Relaxed structures from a DFT study of these cases:
- a Si dangling bond (backed by two Ge and one O) with added S near the interface of HfO2/SiO2 on Si0.75Ge0.25(001) strained to Si
- a Si dangling bond (backed by two Ge and one O) near the interface of HfO2/SiO2 on Si0.75Ge0.25(001) strained to Si

They can include metastable forms and reference structures, such as a clean host or a free molecule. Learned potentials proposed many of the starting structures, and made any amorphous part.

A periodic cell (Ge22H3Hf33O130SSi100, charge -1), relaxed in r2SCAN:
289
Lattice="10.8885 0 0 0 10.8885 0 1.0626 -0.3853 38.1647" pbc="T T T"
O 2.821 2.777 0.08
O 8.293 8.108 0.127
Si 4.029 3.867 0.228
Si 9.45 9.247 0.218
Si 1.589 1.734 0.308
Si 1.865 6.947 0.324
Si 7.17 6.967 0.395
Si 7.505 1.81 0.485
Si 9.135 3.577 0.494
Ge 2.865 10.861 1.351
Si 0.181 8.095 1.532
Ge 5.478 8.208 1.456
Si 8.481 0.037 1.63
Si 5.657 2.756 1.591
Ge 8.268 5.381 1.737
Si 3.033 5.474 1.659
Ge 0.054 2.727 1.753
Si 4.25 1.315 2.852
Si 1.535 9.516 2.889
Ge 6.936 9.574 2.885
Ge 1.526 4.176 3.002
Si 4.323 6.831 3.045
Si 9.753 6.769 2.985
Si 6.886 4.071 3.123
Si 9.743 1.274 3.161
Si 5.574 0.018 4.32
Ge 2.911 2.682 4.315
Si 2.89 8.193 4.324
Ge 8.329 8.152 4.316
Si 8.321 2.695 4.412
Si 0.171 5.485 4.43
Si 0.257 10.815 4.418
Si 5.614 5.474 4.471
Si 6.941 1.339 5.715
Si 4.229 4.083 5.734
Si 1.547 6.844 5.722
Si 4.257 9.534 5.736
Si 9.712 9.504 5.721
Si 1.563 1.339 5.777
Si 9.705 4.075 5.77
Si 7.001 6.813 5.805
Si 2.942 0.023 7.143
Ge 8.334 -0.015 7.1
Ge 5.585 2.702 7.107
Si 11.076 2.71 7.137
Ge 2.882 5.46 7.125
Ge 11.036 8.133 7.132
Si 5.624 8.181 7.144
Si 8.379 5.459 7.151
Si 9.709 1.351 8.501
Si 1.52 4.089 8.524
Ge 6.969 4.101 8.515
Si 4.287 6.8 8.519
Ge 1.538 9.549 8.514
Si 6.987 9.52 8.535
Si 4.269 1.358 8.56
Si 9.699 6.786 8.575
Si 5.67 0.016 9.91
Si 11.012 -0.014 9.889
Ge 8.334 2.685 9.927
Si 2.925 2.779 9.881
Si 11.072 5.433 9.928
Si 5.606 5.453 9.923
Ge 2.933 8.157 9.931
Si 8.337 8.169 9.924
Si 1.528 1.381 11.114
Si 4.286 4.1 11.341
Si 9.679 4.098 11.267
Si 1.538 6.791 11.312
Si 6.961 6.812 11.27
Si 4.348 9.546 11.264
Si 9.673 9.529 11.335
Si 6.979 1.329 11.379
Ge 2.935 0.091 12.492
Ge 11.036 2.646 12.534
Si 5.64 2.719 12.748
Si 2.956 5.521 12.692
Ge 8.311 5.459 12.682
Ge 5.659 8.175 12.733
Si 11.075 8.167 12.668
Si 8.317 -0.036 12.784
Ge 1.544 4.058 13.878
Si 1.624 9.582 13.868
Si 4.265 1.318 14.061
Si 9.747 1.305 14.059
Si 9.723 6.834 14.066
Si 6.963 4.085 14.157
Si 4.217 6.896 14.18
Ge 7.017 9.507 14.336
Si 2.626 2.492 15.227
Si 10.898 5.198 15.223
Si 0.528 0.166 15.295
Si 8.691 2.952 15.322
Si 3.24 8.759 15.346
Si 5.823 5.746 15.446
Si 5.036 10.406 15.385
Si 8.24 7.82 15.622
O 1.552 1.365 15.738
O 9.796 4.089 15.795
O 7.049 6.737 15.884
H 0.775 5.809 16.331
O 3.06 3.286 16.577
O 8.169 2.181 16.669
O 11.175 10.242 16.709
H 5.272 -0.049 16.794
O 2.464 8.651 16.825
O 5.108 5.403 16.875
O 8.889 8.056 17.121
Si 1.265 9.363 17.683
O 6.483 3.554 18.049
Si 2.595 3.368 18.124
Si 7.862 2.712 18.168
O 1.072 3.969 18.236
O 10.032 5.9 18.171
Si 5.317 4.651 18.282
Si 9.781 7.49 18.364
O 11.212 8.245 18.377
O 9.234 3.456 18.655
O 2.681 1.891 18.75
O 3.831 4.206 18.793
Si 10.508 4.481 18.818
O 1.948 10.262 18.844
O 7.447 1.505 19.137
O 5.949 5.575 19.454
Si 2.064 0.751 19.698
O 9.007 7.742 19.797
O 0.566 1.276 20.067
O 6.667 10.079 20.16
Si 7.532 0.555 20.431
O 10.736 4.725 20.388
O 9.128 0.265 20.612
O 2.929 0.567 21.045
Si 6.403 5.196 20.969
Si 10.39 1.037 21.235
O 7.847 4.534 21.231
Si 9.211 7.997 21.392
Hf 6.01 8.807 21.498
O 5.301 4.166 21.604
O 6.407 6.669 21.67
O 10.39 8.953 21.741
O 7.079 1.221 21.823
O 3.264 5.761 21.83
Hf 9.729 4.467 22.004
O 4.154 8.234 22.014
O 10.038 2.423 22.074
O 9.335 6.585 22.242
O 7.879 8.582 22.227
O 2.876 3.143 22.334
O 1.562 7.698 22.321
Si 3.906 4.372 22.363
O 11.036 0.28 22.515
Si 3.029 7.193 22.532
O 5.399 10.286 22.757
Hf 3.167 1.036 22.959
O 11.307 4.814 23.312
Hf 0.705 9.237 23.294
Hf 7.602 6.65 23.506
O 2.597 9.957 23.457
Hf 6.595 0.854 23.72
O 4.919 1.963 23.757
O 1.605 1.813 23.893
O 3.855 4.612 24.017
O 6.488 5.022 23.984
Hf 10.45 1.541 24.145
O 8.876 4.87 24.116
O 8.425 1.985 24.178
O 3.368 7.224 24.205
O 5.895 7.632 24.193
Hf 1.861 3.831 24.344
Hf 4.449 9.209 24.312
O 11.474 7.834 24.828
Hf 10.444 6.037 24.908
O 10.656 10.602 24.911
O 8.744 7.458 24.961
O 6.236 10.154 25.076
O 3.734 0.335 25.225
Hf 7.512 3.614 25.184
Hf 5.06 5.934 25.153
O 11.023 3.076 25.43
O 1.401 5.487 25.625
O 6.597 1.683 25.717
Hf 4.56 2.2 25.897
O 2.736 3.013 26.063
O 5.598 4.019 26.094
Hf 2.172 7.324 26.177
O 3.736 8.775 26.204
O 6.714 6.282 26.491
O 3.776 6.035 26.667
O 8.616 9.777 26.698
O 9.816 6.006 26.779
Hf 6.826 -0.25 26.953
O 1.482 0.777 27.021
Hf 8.315 7.596 26.97
O 1.305 9.127 27.037
Hf 10.537 10.42 26.971
O 8.014 3.772 27.066
Hf 3.042 10.473 27.093
O 9.947 1.456 27.201
Hf 0.967 2.719 27.342
O 4.714 0.888 27.52
O 6.514 8.821 27.758
Hf 6.533 4.928 28.073
O 1.96 6.908 28.225
O 9.999 7.963 28.185
O 7.288 1.142 28.364
O 10.415 3.926 28.362
Hf 8.898 2.508 28.544
O 2.275 3.805 28.478
O 4.932 3.678 28.633
Hf 3.406 5.488 28.658
O 8.054 6.183 28.711
Hf 9.99 5.87 28.93
O 5.247 6.402 29.021
O 2.826 9.7 29.041
O 10.654 10.343 29.047
Hf 0.871 8.525 29.15
Hf 5.616 1.877 29.393
O 0.965 1.886 29.497
O 7.335 3.493 29.567
Hf 5.774 8.342 29.615
O 5.429 10.501 29.839
O 3.748 1.513 30.067
O 11.112 6.961 30.276
O 9.323 1.908 30.427
Hf 2.391 2.997 30.37
O 2.9 5.163 30.532
O 7.414 8.196 30.542
Hf 3.626 10.347 30.728
Hf 10.943 0.514 30.75
O 9.576 4.706 30.887
O 0.992 9.388 31.048
O 4.463 8.511 31.147
O 5.887 2.511 31.401
Hf 7.965 3.279 31.563
O 1.971 0.881 31.765
O 1.09 3.708 31.809
Si 10.622 4.536 32.105
Si 7.762 8.413 32.111
O 3.557 3.441 32.193
O 7.053 4.948 32.208
O 9.239 7.878 32.346
Hf 11.234 7.906 32.331
O 9.927 0.111 32.426
O 7.513 9.97 32.449
O 2.456 7.283 32.506
Hf 2.581 5.26 32.624
Si 4.856 2.631 32.668
O 7.85 1.723 32.76
O 11.285 5.851 32.754
O 6.573 7.598 32.939
O 3.207 9.864 32.914
O 4.268 1.153 33.03
Si 8.449 0.264 33.069
Si 2.76 0.51 33.167
O 9.77 3.625 33.188
O 4.732 6.011 33.161
Si 6.389 5.96 33.253
Hf 4.088 8.031 33.375
O 5.44 3.36 34.001
O 11.21 8.711 34.135
O 1.907 0.826 34.457
O 2.367 5.105 34.574
O 8.318 0.094 34.683
O 7.184 5.788 34.658
Si 9.981 3.457 34.86
O 3.271 7.494 35.066
O 11.504 2.917 35.203
O 8.793 2.528 35.387
O 9.649 4.938 35.387
O 9.203 7.484 35.386
O 3.495 2.555 35.474
Si 5.121 2.826 35.531
Si 10.713 8.11 35.542
O 6.232 1.637 35.649
Si 1.952 2.002 35.581
Si 8.474 6.054 35.612
Si 2.304 6.313 35.646
Si 7.82 1.246 35.7
O 11.699 6.879 35.903
S 5.754 9.336 36.161
O 5.417 3.819 36.794
O 10.81 9.177 36.792
O 1.828 1.308 37.034
O 2.679 5.708 37.112
O 7.887 5.912 37.114
O 8.173 0.793 37.195
H 10.684 3.633 37.338
O 3.817 7.821 38.001
Si 5.044 8.904 38.022

A periodic cell (Ge22H3Hf33O130SSi100, charge +1), relaxed in r2SCAN:
289
Lattice="10.8885 0 0 0 10.8885 0 1.0626 -0.3853 38.1647" pbc="T T T"
O 2.835 2.762 0.126
Si 4.036 3.865 0.212
O 8.29 8.124 0.175
Si 9.451 9.262 0.193
Si 1.596 1.731 0.291
Si 1.9 6.974 0.305
Si 7.176 6.975 0.372
Si 7.512 1.816 0.472
Si 9.153 3.58 0.482
Ge 2.866 -0.011 1.468
Si 0.195 8.11 1.52
Si 8.484 0.043 1.637
Si 5.669 2.764 1.598
Ge 5.525 8.178 1.598
Si 3.034 5.473 1.66
Ge 0.056 2.728 1.786
Ge 8.284 5.375 1.758
Si 4.279 1.339 2.887
Si 1.519 9.505 2.93
Ge 6.971 9.592 2.93
Ge 1.542 4.175 3.001
Si 9.769 6.782 2.967
Si 6.89 4.072 3.136
Si 4.305 6.797 3.097
Si 9.739 1.27 3.178
Si 5.589 0.027 4.375
Ge 2.918 2.695 4.366
Si 8.322 2.697 4.44
Si 0.164 5.477 4.447
Ge 8.361 8.147 4.366
Si 2.881 8.184 4.37
Si 5.622 5.457 4.513
Si 0.252 10.82 4.456
Si 1.54 6.828 5.747
Si 1.565 1.339 5.804
Si 6.954 1.345 5.753
Si 4.242 4.08 5.778
Si 9.706 4.073 5.789
Si 7.007 6.81 5.827
Si 4.259 9.531 5.762
Si 9.725 9.506 5.763
Ge 8.339 -0.017 7.149
Si 2.943 0.02 7.177
Ge 5.594 2.698 7.161
Si 11.079 2.712 7.17
Ge 2.881 5.455 7.169
Si 8.381 5.454 7.185
Ge 11.043 8.125 7.178
Si 5.63 8.181 7.175
Si 9.715 1.353 8.531
Si 4.293 6.799 8.544
Ge 1.546 9.545 8.544
Si 4.269 1.351 8.593
Si 1.521 4.084 8.557
Ge 6.978 4.101 8.551
Si 9.698 6.781 8.605
Si 6.987 9.515 8.568
Si 5.67 0.011 9.946
Si 11.015 -0.018 9.926
Si 2.927 2.774 9.918
Ge 8.339 2.68 9.972
Si 11.072 5.429 9.963
Si 5.609 5.452 9.962
Ge 2.938 8.153 9.969
Si 8.338 8.165 9.959
Si 1.532 1.376 11.143
Si 9.681 4.096 11.299
Si 1.539 6.787 11.338
Si 6.965 6.809 11.301
Si 4.353 9.539 11.294
Si 6.978 1.322 11.411
Si 4.288 4.095 11.371
Si 9.673 9.525 11.365
Ge 2.936 0.084 12.53
Ge 11.039 2.638 12.571
Si 2.955 5.516 12.72
Ge 8.309 5.453 12.723
Si 11.074 8.161 12.698
Si 8.315 -0.044 12.817
Si 5.641 2.715 12.782
Ge 5.663 8.173 12.77
Ge 1.542 4.058 13.901
Si 1.622 9.574 13.891
Si 4.266 1.313 14.091
Si 9.746 1.297 14.082
Si 9.725 6.83 14.093
Si 6.96 4.08 14.188
Si 4.212 6.895 14.2
Ge 7.014 9.505 14.368
Si 0.524 0.155 15.326
Si 2.62 2.49 15.256
Si 10.902 5.196 15.259
Si 8.691 2.942 15.353
Si 3.234 8.754 15.378
Si 5.035 10.405 15.422
Si 5.813 5.742 15.476
O 1.546 1.36 15.743
Si 8.24 7.814 15.652
O 9.799 4.081 15.8
O 7.046 6.732 15.884
H 0.789 5.808 16.355
O 3.05 3.295 16.588
O 8.167 2.162 16.681
O 11.171 10.222 16.721
H 5.282 -0.05 16.826
O 2.453 8.633 16.838
O 5.081 5.413 16.887
O 8.889 8.056 17.134
Si 1.258 9.346 17.711
O 6.474 3.562 18.008
Si 2.583 3.364 18.144
Si 7.844 2.709 18.181
O 1.059 3.962 18.235
O 10.02 5.888 18.155
Si 5.306 4.646 18.293
Si 9.772 7.474 18.385
O 11.205 8.225 18.39
O 2.675 1.877 18.738
O 9.221 3.451 18.652
O 3.822 4.199 18.804
Si 10.494 4.475 18.827
O 1.948 10.254 18.849
O 7.403 1.513 19.142
O 5.949 5.567 19.452
Si 2.06 0.746 19.705
O 8.986 7.721 19.799
O 0.561 1.274 20.057
O 6.656 10.069 20.146
Si 7.518 0.544 20.425
O 10.725 4.732 20.388
O 9.12 0.269 20.571
O 2.928 0.561 21.043
Si 6.392 5.191 20.973
Si 10.375 1.033 21.219
O 7.836 4.527 21.224
Si 9.195 7.991 21.395
Hf 5.995 8.805 21.493
O 5.288 4.158 21.595
O 6.394 6.666 21.665
O 10.378 8.95 21.718
O 7.079 1.203 21.821
O 3.252 5.753 21.82
Hf 9.712 4.462 22.006
O 4.142 8.227 22.017
O 10.022 2.419 22.057
O 9.322 6.581 22.245
O 7.864 8.58 22.224
O 2.861 3.134 22.324
O 1.547 7.691 22.306
Si 3.892 4.364 22.354
O 11.015 0.274 22.5
Si 3.013 7.183 22.523
O 5.378 10.285 22.747
Hf 3.157 1.03 22.96
O 11.294 4.812 23.303
Hf 0.69 9.229 23.279
O 2.578 9.951 23.448
Hf 7.584 6.647 23.503
Hf 6.58 0.846 23.714
O 4.909 1.963 23.752
O 1.587 1.808 23.884
O 3.84 4.602 24.009
O 6.472 5.015 23.974
Hf 10.432 1.535 24.127
O 8.861 4.864 24.107
O 8.408 1.983 24.169
O 3.348 7.212 24.198
O 5.877 7.625 24.187
Hf 1.846 3.825 24.332
Hf 4.431 9.198 24.296
O 11.461 7.827 24.815
Hf 10.431 6.031 24.896
O 10.637 10.597 24.895
O 8.733 7.455 24.952
Hf 5.04 5.927 25.139
O 6.217 10.145 25.063
O 3.715 0.336 25.211
Hf 7.499 3.608 25.171
O 11.003 3.073 25.416
O 1.383 5.479 25.621
O 6.583 1.672 25.714
Hf 4.545 2.201 25.887
O 2.717 3.008 26.054
O 5.586 4.015 26.086
Hf 2.154 7.318 26.164
O 3.716 8.771 26.191
O 6.699 6.275 26.478
O 3.76 6.029 26.661
O 8.6 9.77 26.685
O 9.794 5.995 26.769
Hf 6.813 -0.254 26.932
Hf 10.52 10.417 26.948
O 1.457 0.774 27.009
Hf 8.298 7.589 26.95
O 1.282 9.12 27.024
O 7.997 3.761 27.06
Hf 3.02 10.473 27.066
O 9.926 1.452 27.186
Hf 0.943 2.715 27.316
O 4.691 0.886 27.512
O 6.501 8.808 27.733
Hf 6.511 4.92 28.051
O 1.936 6.898 28.221
O 9.977 7.949 28.177
O 7.268 1.13 28.356
O 10.393 3.915 28.357
Hf 8.877 2.498 28.526
O 2.248 3.795 28.472
O 4.907 3.664 28.612
Hf 3.38 5.478 28.641
O 8.029 6.172 28.704
Hf 9.963 5.859 28.907
O 5.225 6.389 29.008
O 2.786 9.702 29.021
O 10.628 10.335 29.032
Hf 0.843 8.515 29.131
Hf 5.598 1.876 29.363
O 0.939 1.872 29.497
O 7.303 3.474 29.556
Hf 5.767 8.326 29.571
O 5.405 10.475 29.817
O 3.734 1.501 30.062
O 11.073 6.952 30.276
O 9.291 1.892 30.423
Hf 2.369 2.976 30.35
O 2.901 5.134 30.53
O 7.391 8.2 30.536
Hf 10.912 0.5 30.731
Hf 3.603 10.346 30.685
O 9.544 4.682 30.886
O 0.955 9.372 31.039
O 4.422 8.477 31.093
O 5.862 2.502 31.394
Hf 7.937 3.255 31.537
O 1.953 0.867 31.76
O 1.067 3.701 31.798
Si 10.592 4.521 32.095
Si 7.721 8.411 32.104
O 3.516 3.403 32.21
O 7.062 4.934 32.215
Hf 11.18 7.884 32.289
O 9.896 0.092 32.418
O 2.411 7.241 32.447
O 9.188 7.862 32.371
O 7.47 9.962 32.467
Hf 2.533 5.214 32.597
Si 4.836 2.614 32.659
O 7.826 1.72 32.776
O 11.248 5.831 32.763
O 6.517 7.593 32.924
O 3.21 9.851 32.884
Si 8.424 0.256 33.06
Si 2.753 0.492 33.148
O 4.261 1.142 33.06
O 4.718 5.963 33.114
O 9.77 3.606 33.199
Si 6.37 5.944 33.234
Hf 4.062 7.982 33.196
O 5.43 3.348 33.995
O 11.209 8.707 34.106
O 1.915 0.806 34.459
O 2.393 5.144 34.571
O 8.309 0.089 34.686
O 7.178 5.81 34.65
Si 9.984 3.455 34.851
O 3.353 7.553 35.011
O 11.506 2.91 35.224
O 8.797 2.535 35.404
O 9.649 4.931 35.41
O 9.232 7.475 35.41
O 3.494 2.548 35.507
Si 5.12 2.818 35.514
Si 10.741 8.116 35.515
Si 1.954 1.989 35.565
Si 8.478 6.055 35.589
Si 2.38 6.384 35.597
Si 7.826 1.253 35.687
O 6.231 1.632 35.669
O 11.772 6.935 35.918
S 6.015 9.385 36.431
O 5.416 3.81 36.793
O 10.799 9.189 36.781
O 1.836 1.293 37.038
O 2.776 5.783 37.077
O 7.878 5.935 37.107
O 8.195 0.809 37.192
H 10.733 3.662 37.349
O 3.885 7.865 38.103
Si 5.123 8.922 38.146

A periodic cell (Ge22H3Hf33O130SSi100, net moment 1 μB), relaxed in r2SCAN:
289
Lattice="10.8885 0 0 0 10.8885 0 1.0626 -0.3853 38.1647" pbc="T T T"
O 2.828 2.765 0.102
Si 4.032 3.863 0.221
O 8.288 8.117 0.151
Si 9.448 9.256 0.205
Si 1.592 1.73 0.3
Si 1.89 6.969 0.316
Si 7.171 6.972 0.383
Si 7.508 1.812 0.482
Si 9.143 3.576 0.49
Ge 2.861 -0.015 1.439
Si 0.187 8.104 1.525
Si 8.482 0.039 1.636
Si 5.662 2.759 1.597
Ge 5.508 8.186 1.56
Si 3.033 5.472 1.659
Ge 0.054 2.726 1.774
Ge 8.275 5.377 1.751
Si 4.267 1.332 2.882
Si 1.52 9.506 2.922
Ge 6.96 9.585 2.922
Ge 1.535 4.175 3.004
Si 9.761 6.776 2.977
Si 6.887 4.07 3.133
Si 4.309 6.804 3.086
Si 9.74 1.27 3.174
Ge 2.913 2.691 4.35
Si 5.582 0.022 4.357
Si 8.32 2.694 4.43
Si 0.166 5.479 4.441
Ge 8.349 8.148 4.351
Si 2.882 8.184 4.357
Si 0.251 10.817 4.447
Si 5.618 5.46 4.502
Si 6.948 1.342 5.743
Si 1.54 6.832 5.742
Si 1.563 1.338 5.797
Si 4.235 4.079 5.768
Si 9.704 4.072 5.783
Si 7.004 6.81 5.822
Si 4.256 9.53 5.756
Si 9.718 9.503 5.753
Ge 8.335 -0.017 7.132
Ge 5.589 2.697 7.142
Si 2.941 0.019 7.166
Si 11.075 2.709 7.159
Ge 2.879 5.456 7.154
Si 8.379 5.454 7.173
Ge 11.039 8.127 7.163
Si 5.626 8.178 7.165
Si 9.711 1.351 8.523
Si 1.518 4.084 8.546
Ge 6.973 4.099 8.539
Si 4.288 6.798 8.539
Ge 1.541 9.545 8.536
Si 4.268 1.352 8.583
Si 9.697 6.781 8.596
Si 6.985 9.516 8.557
Si 5.668 0.01 9.932
Si 11.012 -0.017 9.912
Si 2.924 2.774 9.903
Si 5.606 5.45 9.946
Si 8.336 8.165 9.945
Ge 8.335 2.681 9.953
Si 11.07 5.428 9.95
Ge 2.934 8.153 9.955
Si 1.528 1.377 11.133
Si 9.678 4.094 11.288
Si 1.537 6.786 11.329
Si 6.961 6.809 11.29
Si 4.349 9.541 11.285
Si 6.977 1.324 11.399
Si 4.285 4.095 11.36
Si 9.671 9.525 11.354
Ge 2.934 0.086 12.512
Ge 11.035 2.64 12.553
Si 2.953 5.516 12.708
Ge 8.309 5.454 12.702
Si 11.073 8.162 12.685
Si 8.314 -0.042 12.803
Si 5.639 2.714 12.767
Ge 5.659 8.172 12.753
Ge 1.541 4.055 13.892
Si 1.622 9.576 13.881
Si 4.264 1.312 14.079
Si 9.745 1.299 14.073
Si 9.722 6.83 14.082
Si 6.96 4.081 14.172
Si 4.213 6.893 14.192
Ge 7.013 9.504 14.355
Si 2.621 2.487 15.241
Si 10.898 5.194 15.241
Si 0.524 0.158 15.31
Si 8.689 2.947 15.335
Si 3.235 8.753 15.362
Si 5.032 10.401 15.406
Si 5.816 5.741 15.46
Si 8.236 7.814 15.636
O 1.548 1.359 15.744
O 9.795 4.083 15.801
O 7.045 6.732 15.887
H 0.78 5.806 16.343
O 3.052 3.288 16.583
O 8.163 2.172 16.673
O 11.169 10.228 16.714
H 5.272 -0.053 16.812
O 2.455 8.637 16.831
O 5.092 5.402 16.88
O 8.885 8.055 17.127
Si 1.258 9.35 17.694
O 6.472 3.552 18.036
Si 2.584 3.364 18.132
Si 7.848 2.707 18.173
O 1.06 3.962 18.235
O 10.02 5.891 18.163
Si 5.306 4.645 18.286
Si 9.772 7.48 18.372
O 11.205 8.232 18.384
O 2.674 1.883 18.746
O 9.222 3.45 18.655
O 3.82 4.202 18.799
Si 10.496 4.474 18.82
O 1.945 10.254 18.845
O 7.425 1.501 19.135
O 5.943 5.57 19.452
Si 2.056 0.745 19.698
O 8.992 7.728 19.797
O 11.445 1.27 20.058
O 6.656 10.068 20.151
Si 7.52 0.544 20.424
O 10.726 4.725 20.386
O 9.118 0.259 20.595
O 2.921 0.56 21.042
Si 6.391 5.189 20.968
Si 10.378 1.03 21.224
O 7.834 4.527 21.228
Si 9.197 7.989 21.391
Hf 5.996 8.8 21.491
O 5.288 4.157 21.597
O 6.392 6.662 21.667
O 10.376 8.948 21.731
O 7.071 1.208 21.817
O 3.252 5.752 21.823
Hf 9.715 4.46 22.001
O 4.142 8.226 22.02
O 10.024 2.416 22.064
O 9.323 6.578 22.242
O 7.864 8.575 22.223
O 2.861 3.134 22.327
O 1.548 7.689 22.312
Si 3.892 4.362 22.355
O 11.024 0.273 22.505
Si 3.014 7.183 22.527
O 5.383 10.28 22.748
Hf 3.154 1.028 22.956
O 11.294 4.809 23.306
Hf 0.691 9.229 23.285
Hf 7.586 6.642 23.501
O 2.581 9.949 23.451
Hf 6.58 0.845 23.71
O 4.907 1.958 23.751
O 1.59 1.806 23.888
O 3.841 4.601 24.011
O 6.473 5.012 23.977
Hf 10.435 1.534 24.131
O 8.862 4.862 24.11
O 8.41 1.979 24.17
O 3.351 7.211 24.201
O 5.88 7.622 24.19
Hf 1.847 3.823 24.335
Hf 4.434 9.197 24.299
O 11.461 7.826 24.82
Hf 10.431 6.029 24.898
O 10.639 10.595 24.9
O 8.732 7.452 24.953
Hf 5.043 5.925 25.143
O 6.22 10.144 25.064
O 3.718 0.331 25.216
Hf 7.5 3.605 25.174
O 11.005 3.07 25.42
O 1.385 5.478 25.622
O 6.583 1.671 25.712
Hf 4.546 2.196 25.888
O 2.72 3.006 26.057
O 5.587 4.011 26.088
Hf 2.156 7.315 26.168
O 3.719 8.768 26.195
O 6.7 6.273 26.482
O 3.762 6.026 26.662
O 8.602 9.768 26.687
O 9.797 5.995 26.771
Hf 6.814 -0.255 26.935
O 1.462 0.771 27.011
Hf 8.3 7.587 26.954
O 1.286 9.118 27.028
Hf 10.522 10.414 26.955
O 7.999 3.761 27.061
Hf 3.024 10.469 27.074
O 9.929 1.449 27.191
Hf 0.948 2.712 27.324
O 4.696 0.883 27.513
O 6.5 8.81 27.738
Hf 6.515 4.918 28.057
O 1.942 6.898 28.223
O 9.981 7.95 28.178
O 7.271 1.131 28.356
O 10.397 3.915 28.357
Hf 8.881 2.497 28.532
O 2.253 3.794 28.473
O 4.912 3.666 28.617
Hf 3.386 5.477 28.647
O 8.033 6.172 28.705
Hf 9.967 5.858 28.914
O 5.229 6.39 29.011
O 2.794 9.701 29.028
O 10.632 10.333 29.036
Hf 0.848 8.514 29.138
Hf 5.601 1.873 29.372
O 0.943 1.872 29.495
O 7.31 3.476 29.558
Hf 5.765 8.329 29.582
O 5.411 10.483 29.825
O 3.734 1.502 30.06
O 11.081 6.949 30.274
O 9.298 1.894 30.422
Hf 2.371 2.978 30.356
O 2.9 5.135 30.53
O 7.393 8.196 30.536
Hf 10.918 0.5 30.737
Hf 3.608 10.347 30.698
O 9.55 4.686 30.883
O 0.957 9.372 31.042
O 4.429 8.484 31.104
O 5.863 2.505 31.395
Hf 7.942 3.259 31.547
O 1.955 0.867 31.759
O 1.069 3.7 31.799
Si 10.595 4.521 32.098
Si 7.728 8.407 32.106
O 3.521 3.407 32.206
O 7.057 4.936 32.211
Hf 11.19 7.886 32.306
O 9.9 0.094 32.418
O 9.197 7.859 32.36
O 2.419 7.247 32.457
O 7.479 9.959 32.462
Hf 2.542 5.22 32.608
Si 4.838 2.615 32.663
O 7.826 1.714 32.765
O 11.254 5.832 32.761
O 6.525 7.59 32.925
O 3.204 9.851 32.888
O 4.261 1.137 33.042
Si 8.427 0.254 33.064
O 4.718 5.97 33.122
Si 2.751 0.493 33.153
O 9.763 3.608 33.193
Si 6.371 5.944 33.24
Hf 4.064 7.989 33.238
O 5.429 3.348 33.996
O 11.202 8.708 34.113
O 1.91 0.809 34.456
O 2.388 5.134 34.572
O 8.308 0.088 34.684
O 7.176 5.803 34.652
Si 9.978 3.451 34.855
O 3.33 7.535 35.019
O 11.502 2.908 35.212
O 8.791 2.528 35.393
O 9.644 4.93 35.398
O 9.221 7.474 35.398
O 3.491 2.548 35.489
Si 5.117 2.819 35.522
Si 10.729 8.114 35.526
Si 1.951 1.989 35.572
Si 8.472 6.053 35.6
Si 2.359 6.365 35.615
Si 7.82 1.246 35.696
O 6.229 1.631 35.658
O 11.75 6.917 35.904
S 5.937 9.385 36.368
O 5.414 3.81 36.793
O 10.801 9.183 36.785
O 1.833 1.294 37.036
O 2.748 5.765 37.088
O 7.877 5.927 37.11
O 8.189 0.804 37.194
H 10.707 3.644 37.345
O 3.861 7.856 38.067
Si 5.099 8.919 38.126
